Relaxed structures: R-3m Pt3Te4(0001) on Pm-3m ScRh3(111)

7 cells of Pt3Te4(0001) on 4 of ScRh3(111), with [5-4-10] along [10-1]; the film is strained by +4.1% and +4.1% in the plane and −5.1% along its normal. The learned potential PET-MAD placed the film on the substrate, for up to three pairs of terminations. DFT then relaxed up to 6 Å on each side of the interface, with the rest of the substrate held and the rest of the film rigid, and the same atoms of each slab alone.

The interface (21 Pt, 72 Rh, 24 Sc and 28 Te atoms), relaxed in r2SCAN+rVV10:
145
Lattice="11.005 0 0 -5.5025 9.5306 0 0 0 35.84" pbc="T T F"
Sc 2.754 1.59 6.742
Sc 8.256 1.59 6.742
Sc 0.002 6.356 6.742
Sc 5.505 6.356 6.742
Rh 0.002 1.598 6.828
Rh 5.504 1.598 6.828
Rh -1.37 3.971 6.825
Rh 1.371 3.97 6.825
Rh 4.133 3.971 6.825
Rh 6.874 3.97 6.825
Rh -2.749 6.364 6.828
Rh 2.753 6.364 6.828
Rh -4.121 8.737 6.825
Rh -1.38 8.735 6.825
Rh 1.382 8.737 6.825
Rh 4.123 8.735 6.825
Rh 1.388 0.804 8.983
Rh 4.114 0.802 8.985
Rh 6.89 0.804 8.983
Rh 9.617 0.802 8.985
Sc -0.002 3.181 9.019
Rh 2.75 3.162 8.984
Sc 5.5 3.181 9.019
Rh 8.253 3.162 8.984
Rh -1.364 5.569 8.983
Rh 1.363 5.568 8.985
Rh 4.139 5.569 8.983
Rh 6.865 5.568 8.985
Sc -2.754 7.946 9.019
Rh -0.001 7.928 8.984
Sc 2.749 7.946 9.019
Rh 5.502 7.928 8.984
Sc 0 0 11.227
Rh 2.751 0 11.227
Sc 5.503 0 11.227
Rh 8.254 0 11.227
Rh -1.376 2.383 11.227
Rh 1.376 2.383 11.227
Rh 4.127 2.383 11.227
Rh 6.878 2.383 11.227
Sc -2.751 4.765 11.227
Rh 0 4.765 11.227
Sc 2.751 4.765 11.227
Rh 5.502 4.765 11.227
Rh -4.127 7.148 11.227
Rh -1.376 7.148 11.227
Rh 1.376 7.148 11.227
Rh 4.127 7.148 11.227
Sc 0.003 6.339 13.448
Sc 5.501 6.354 13.449
Rh 0.009 1.593 13.48
Sc 2.762 1.599 13.465
Rh 5.512 1.586 13.485
Sc 8.251 1.593 13.46
Rh -1.368 3.966 13.491
Rh 1.378 3.966 13.476
Rh 4.147 3.971 13.486
Rh 6.883 3.97 13.484
Rh -2.738 6.375 13.491
Rh 2.742 6.373 13.489
Rh -4.111 8.722 13.479
Rh -1.398 8.737 13.48
Rh 1.389 8.74 13.479
Rh 4.118 8.724 13.48
Rh -0.013 7.932 15.639
Rh 1.376 0.811 15.691
Rh 4.129 0.784 15.71
Rh 6.91 0.805 15.747
Rh 9.623 0.835 15.675
Sc 5.512 3.138 15.708
Sc 0.033 3.234 15.709
Rh 2.788 3.207 15.711
Rh 8.245 3.184 15.73
Rh 1.397 5.542 15.718
Rh -1.382 5.567 15.708
Rh 4.134 5.562 15.687
Rh 6.891 5.566 15.685
Rh 5.512 7.954 15.692
Sc -2.782 7.988 15.801
Sc 2.773 7.961 15.768
Sc 10.914 0.06 17.781
Rh 5.51 4.815 17.831
Rh 1.32 7.094 17.84
Sc 0.068 9.443 17.787
Rh 4.154 2.334 17.917
Rh -1.352 2.41 17.879
Rh 1.435 2.375 17.852
Sc 8.219 4.751 17.891
Rh -1.346 7.109 17.87
Sc 2.818 4.787 17.975
Rh 4.122 7.15 17.963
Rh 6.829 7.176 17.961
Rh 2.732 0.022 18.109
Rh 6.85 2.402 18.088
Rh 0.016 4.724 18.125
Rh 2.753 9.529 18.156
Te 8.557 1.952 20.129
Te 2.432 7.514 20.062
Te 4.538 0.886 20.219
Te 1.41 3.356 20.207
Te -1.484 6.21 20.239
Te -4.411 8.74 20.194
Te 5.503 4.73 20.313
Pt 4.023 9.286 21.213
Pt -0.899 3.855 21.3
Pt 3.101 5.198 21.275
Pt 0.049 8.034 21.296
Pt 6.283 2.501 21.404
Pt 7.145 6.504 21.391
Pt 2.321 1.177 21.501
Pt 7.125 0.22 22.704
Pt -0.048 1.579 22.738
Pt 0.76 5.689 22.688
Pt 4.728 7.022 22.696
Pt 3.925 2.986 22.811
Pt 7.86 4.305 22.807
Pt -2.303 8.408 22.784
Te 2.369 7.453 23.796
Te 4.798 0.691 23.888
Te 8.639 2.032 23.901
Te 1.532 3.424 23.875
Te 5.498 4.796 23.945
Te -1.57 6.132 23.907
Te -4.716 8.841 23.864
Te 2.35 1.151 26.474
Te 6.28 2.513 26.474
Te -0.794 3.874 26.474
Te 3.136 5.236 26.474
Te 7.066 6.597 26.474
Te -0.008 7.959 26.474
Te 3.922 9.32 26.474
Pt 7.066 0.242 27.78
Pt -0.009 1.604 27.78
Pt 3.921 2.965 27.78
Pt 7.852 4.327 27.78
Pt 0.777 5.689 27.78
Pt 4.708 7.05 27.78
Pt -2.367 8.412 27.78
Te 4.707 0.697 29.092
Te 8.638 2.058 29.092
Te 1.563 3.42 29.092
Te 5.493 4.782 29.092
Te -1.581 6.143 29.092
Te 2.349 7.505 29.092
Te -4.726 8.866 29.092

The strained slab of R-3m Pt3Te4(0001) alone (21 Pt and 28 Te atoms), relaxed in r2SCAN+rVV10:
49
Lattice="11.005 0 0 -5.5025 9.5306 0 0 0 22.4" pbc="T T F"
Te 4.729 0.713 6.782
Te 8.659 2.075 6.782
Te 1.585 3.437 6.782
Te 5.515 4.798 6.782
Te -1.56 6.16 6.782
Te 2.371 7.521 6.782
Te -4.704 8.883 6.782
Pt 2.367 1.157 7.898
Pt 6.298 2.519 7.898
Pt -0.777 3.88 7.898
Pt 3.153 5.242 7.898
Pt 7.084 6.603 7.898
Pt 0.009 7.965 7.898
Pt 3.94 9.326 7.898
Pt 7.084 0.243 9.289
Pt 0.01 1.604 9.289
Pt 3.94 2.966 9.289
Pt 7.87 4.327 9.289
Pt 0.796 5.689 9.289
Pt 4.726 7.05 9.289
Pt -2.349 8.412 9.289
Te 4.719 0.691 10.437
Te 8.649 2.052 10.437
Te 1.575 3.414 10.437
Te 5.505 4.775 10.437
Te -1.57 6.137 10.437
Te 2.361 7.498 10.437
Te -4.714 8.86 10.437
Te 2.362 1.155 13.029
Te 6.292 2.517 13.029
Te -0.782 3.878 13.029
Te 3.148 5.24 13.029
Te 7.078 6.601 13.029
Te 0.004 7.963 13.029
Te 3.934 9.325 13.029
Pt 7.078 0.247 14.334
Pt 0.003 1.608 14.334
Pt 3.934 2.97 14.334
Pt 7.864 4.332 14.334
Pt 0.789 5.693 14.334
Pt 4.72 7.054 14.334
Pt -2.355 8.416 14.334
Te 4.719 0.701 15.646
Te 8.65 2.063 15.646
Te 1.575 3.424 15.646
Te 5.505 4.786 15.646
Te -1.569 6.147 15.646
Te 2.361 7.509 15.646
Te -4.714 8.87 15.646

The interface (21 Pt, 72 Rh, 24 Sc and 28 Te atoms), relaxed in r2SCAN+rVV10:
145
Lattice="11.005 0 0 -5.5025 9.5306 0 0 0 35.84" pbc="T T F"
Rh 0.002 1.598 6.839
Sc 2.754 1.59 6.753
Rh 5.504 1.598 6.839
Sc 8.256 1.59 6.753
Rh -1.37 3.971 6.836
Rh 1.371 3.97 6.836
Rh 4.133 3.971 6.836
Rh 6.874 3.97 6.836
Rh -2.749 6.364 6.839
Sc 0.002 6.356 6.753
Rh 2.753 6.364 6.839
Sc 5.505 6.356 6.753
Rh -4.121 8.737 6.836
Rh -1.38 8.735 6.836
Rh 1.382 8.737 6.836
Rh 4.123 8.735 6.836
Rh 1.388 0.804 8.995
Rh 4.114 0.802 8.997
Rh 6.89 0.804 8.995
Rh 9.617 0.802 8.997
Sc -0.002 3.181 9.03
Rh 2.75 3.162 8.996
Sc 5.5 3.181 9.03
Rh 8.253 3.162 8.996
Rh -1.364 5.569 8.995
Rh 1.363 5.568 8.997
Rh 4.139 5.569 8.995
Rh 6.865 5.568 8.997
Sc -2.754 7.946 9.03
Rh -0.001 7.928 8.996
Sc 2.749 7.946 9.03
Rh 5.502 7.928 8.996
Sc 0 0 11.238
Rh 2.751 0 11.238
Sc 5.503 0 11.238
Rh 8.254 0 11.238
Rh -1.376 2.383 11.238
Rh 1.376 2.383 11.238
Rh 4.127 2.383 11.238
Rh 6.878 2.383 11.238
Sc -2.751 4.765 11.238
Rh 0 4.765 11.238
Sc 2.751 4.765 11.238
Rh 5.502 4.765 11.238
Rh -4.127 7.148 11.238
Rh -1.376 7.148 11.238
Rh 1.376 7.148 11.238
Rh 4.127 7.148 11.238
Rh 0.004 1.579 13.502
Sc 2.741 1.587 13.468
Rh 5.509 1.589 13.491
Sc 8.26 1.588 13.479
Rh -1.362 3.964 13.496
Rh 1.372 3.965 13.491
Rh 4.134 3.959 13.5
Rh 6.879 3.957 13.49
Sc -0.004 6.343 13.461
Sc 5.504 6.334 13.464
Rh -2.763 6.363 13.499
Rh 2.76 6.369 13.503
Rh -4.111 8.729 13.495
Rh -1.388 8.715 13.49
Rh 1.388 8.716 13.495
Rh 4.104 8.726 13.497
Rh 4.115 0.824 15.669
Rh 6.871 0.794 15.711
Rh 9.616 0.78 15.729
Sc 0 3.143 15.722
Rh 2.742 3.181 15.722
Sc 5.534 3.219 15.726
Rh 8.28 3.18 15.733
Rh -1.372 5.546 15.703
Rh 6.896 5.538 15.722
Rh 1.387 5.557 15.704
Rh 4.121 5.56 15.719
Rh -0.002 7.933 15.694
Rh 5.478 7.929 15.659
Rh 1.39 0.792 15.752
Sc -2.744 7.952 15.782
Sc 2.72 7.97 15.814
Sc 5.377 0.025 17.779
Sc 5.525 9.431 17.808
Rh 6.918 2.345 17.889
Rh 4.142 2.384 17.876
Sc 2.727 4.744 17.877
Sc -2.699 4.762 17.94
Rh 0.004 4.794 17.883
Rh 4.136 7.092 17.916
Rh 6.814 7.087 17.865
Rh 9.645 2.313 17.968
Rh 1.356 2.383 18.015
Rh -1.395 7.122 17.978
Rh 1.308 7.166 17.964
Rh 5.535 4.727 18.091
Rh 2.707 9.514 18.107
Rh -2.781 9.522 18.174
Te 3.032 1.992 20.122
Te -3.051 7.557 20.083
Te 6.906 3.426 20.226
Te 1.089 8.79 20.217
Te 10.075 0.921 20.287
Te 3.965 6.206 20.315
Te 0.008 4.755 20.378
Pt -2.376 5.252 21.539
Pt -1.553 9.346 21.496
Pt 4.678 3.901 21.599
Pt 1.619 6.582 21.629
Pt 5.506 8.03 21.567
Pt 7.826 1.187 21.67
Pt 0.75 2.54 21.659
Te 1.556 0.26 22.854
Te 5.434 1.612 22.865
Te 2.384 4.312 22.939
Te 6.354 5.782 22.881
Te -0.793 7.106 22.852
Te -1.671 3.028 22.979
Te 3.166 8.414 22.986
Te 10.221 0.725 25.436
Te 3.146 2.086 25.436
Te 7.076 3.448 25.436
Te 0.002 4.809 25.436
Te 3.932 6.171 25.436
Te -3.143 7.532 25.436
Te 0.788 8.894 25.436
Pt 7.859 1.175 26.572
Pt 0.785 2.536 26.572
Pt 4.715 3.898 26.572
Pt -2.36 5.259 26.572
Pt 1.571 6.621 26.572
Pt 5.501 7.982 26.572
Pt -1.574 9.344 26.572
Pt 1.571 0.268 27.981
Pt 5.502 1.63 27.981
Pt -1.573 2.991 27.981
Pt 2.358 4.353 27.981
Pt 6.288 5.714 27.981
Pt -0.787 7.076 27.981
Pt 3.144 8.438 27.981
Te 10.218 0.721 29.081
Te 3.143 2.083 29.081
Te 7.074 3.444 29.081
Te -0.001 4.806 29.081
Te 3.929 6.167 29.081
Te -3.145 7.529 29.081
Te 0.785 8.89 29.081

The strained slab of R-3m Pt3Te4(0001) alone (21 Pt and 28 Te atoms), relaxed in r2SCAN+rVV10:
49
Lattice="11.005 0 0 -5.5025 9.5306 0 0 0 22.4" pbc="T T F"
Te 10.187 0.673 6.756
Te 3.112 2.035 6.756
Te 7.042 3.396 6.756
Te -0.032 4.758 6.756
Te 3.898 6.119 6.756
Te -3.177 7.481 6.756
Te 0.754 8.842 6.756
Pt 7.827 1.128 8.069
Pt 0.753 2.49 8.069
Pt 4.683 3.851 8.069
Pt -2.392 5.213 8.069
Pt 1.539 6.574 8.069
Pt 5.469 7.935 8.069
Pt -1.605 9.297 8.069
Te 1.539 0.22 9.375
Te 5.469 1.582 9.375
Te -1.605 2.943 9.375
Te 2.325 4.305 9.375
Te 6.255 5.666 9.375
Te -0.819 7.028 9.375
Te 3.111 8.389 9.375
Te 10.184 0.683 11.999
Te 3.109 2.045 11.999
Te 7.04 3.406 11.999
Te -0.035 4.768 11.999
Te 3.895 6.129 11.999
Te -3.179 7.491 11.999
Te 0.751 8.852 11.999
Pt 7.823 1.133 13.135
Pt 0.748 2.494 13.135
Pt 4.678 3.856 13.135
Pt -2.396 5.217 13.135
Pt 1.534 6.579 13.135
Pt 5.464 7.941 13.135
Pt -1.61 9.302 13.135
Pt 1.535 0.227 14.544
Pt 5.465 1.588 14.544
Pt -1.61 2.95 14.544
Pt 2.321 4.311 14.544
Pt 6.251 5.673 14.544
Pt -0.823 7.034 14.544
Pt 3.107 8.396 14.544
Te 10.181 0.679 15.644
Te 3.106 2.041 15.644
Te 7.037 3.403 15.644
Te -0.038 4.764 15.644
Te 3.892 6.126 15.644
Te -3.182 7.487 15.644
Te 0.748 8.849 15.644
